Relaxed crystal structures

AgCrSnSe2S2 (Imm2), relaxed in r2SCAN:
{"group": "Imm2", "cell": {"a": 7.512, "b": 7.753, "c": 10.698}, "sites": [["Ag", "2a", 0, 0, 0], ["Ag", "2b", 0, 0.5, 0.2834], ["Cr", "4c", 0.2411, 0, 0.3981], ["Sn", "4d", 0, 0.2444, 0.6402], ["Se", "4c", 0.2554, 0, 0.1595], ["Se", "4d", 0, 0.2854, 0.8897], ["S", "4c", 0.2367, 0, 0.6271], ["S", "4d", 0, 0.2139, 0.4013]]}

KCrSnS4 (Pm), relaxed in r2SCAN:
{"group": "Pm", "cell": {"a": 6.221, "b": 3.659, "c": 7.88, "beta": 105.92}, "sites": [["K", "1a", 0, 0, 0], ["Cr", "1a", 0.14, 0, 0.5072], ["Sn", "1b", 0.64, 0.5, 0.5019], ["S", "1a", 0.5266, 0, 0.6893], ["S", "1a", 0.7568, 0, 0.3177], ["S", "1b", 0.0482, 0.5, 0.682], ["S", "1b", 0.2303, 0.5, 0.3305]]}

Li4MnSn2Se7 (Cc), relaxed in r2SCAN:
{"group": "Cc", "cell": {"a": 18.282, "b": 7.274, "c": 10.806, "beta": 93.24}, "sites": [["Li", "4a", 0, 0.1575, 0], ["Li", "4a", 0.0727, 0.3162, 0.3631], ["Li", "4a", 0.2135, 0.3277, 0.0769], ["Li", "4a", 0.3567, 0.3278, 0.7811], ["Mn", "4a", 0.2858, 0.1489, 0.4247], ["Sn", "4a", 0.1446, 0.1541, 0.7036], ["Sn", "4a", 0.4278, 0.1705, 0.1357], ["Se", "4a", 0.0388, 0.3383, 0.7997], ["Se", "4a", 0.1048, 0.1687, 0.1626], ["Se", "4a", 0.183, 0.3354, 0.5172], ["Se", "4a", 0.2467, 0.1781, 0.8732], ["Se", "4a", 0.3232, 0.3312, 0.2363], ["Se", "4a", 0.3936, 0.1596, 0.5849], ["Se", "4a", 0.462, 0.3344, 0.9453]]}

Tl2MnSnTe4 (I-42m), relaxed in r2SCAN:
{"group": "I-42m", "cell": {"a": 8.654, "c": 7.129}, "sites": [["Tl", "4c", 0, 0.5, 0], ["Mn", "2a", 0, 0, 0], ["Sn", "2b", 0, 0, 0.5], ["Te", "8i", 0.1744, 0.1744, 0.2499]]}

Li4Sn3V5O16 (P1), relaxed in r2SCAN:
{"group": "P1", "cell": {"a": 5.981, "b": 6.052, "c": 9.556, "alpha": 88.65, "beta": 89.51, "gamma": 60.31}, "sites": [["Li", "1a", 0, 0, 0], ["Li", "1a", 0.0225, 0.9783, 0.4902], ["Li", "1a", 0.3549, 0.2999, 0.5938], ["Li", "1a", 0.7005, 0.613, 0.099], ["Sn", "1a", 0.192, 0.6269, 0.2753], ["Sn", "1a", 0.3569, 0.8004, 0.7785], ["Sn", "1a", 0.8506, 0.7979, 0.7772], ["V", "1a", 0.2172, 0.1225, 0.2745], ["V", "1a", 0.3597, 0.2921, 0.0058], ["V", "1a", 0.686, 0.1406, 0.2831], ["V", "1a", 0.6893, 0.6332, 0.5017], ["V", "1a", 0.8509, 0.3055, 0.7755], ["O", "1a", 0.0178, 0.972, 0.6732], ["O", "1a", 0.0274, 0.974, 0.1814], ["O", "1a", 0.0696, 0.4325, 0.1484], ["O", "1a", 0.1741, 0.1387, 0.8876], ["O", "1a", 0.1811, 0.6406, 0.901], ["O", "1a", 0.356, 0.2955, 0.3917], ["O", "1a", 0.3585, 0.8046, 0.3909], ["O", "1a", 0.5033, 0.0077, 0.1522], ["O", "1a", 0.5156, 0.4337, 0.1512], ["O", "1a", 0.5375, 0.9345, 0.644], ["O", "1a", 0.5415, 0.489, 0.6478], ["O", "1a", 0.6875, 0.6294, 0.8941], ["O", "1a", 0.6875, 0.1364, 0.8895], ["O", "1a", 0.8512, 0.8082, 0.3912], ["O", "1a", 0.8667, 0.2831, 0.3793], ["O", "1a", 0.9784, 0.4874, 0.6469]]}
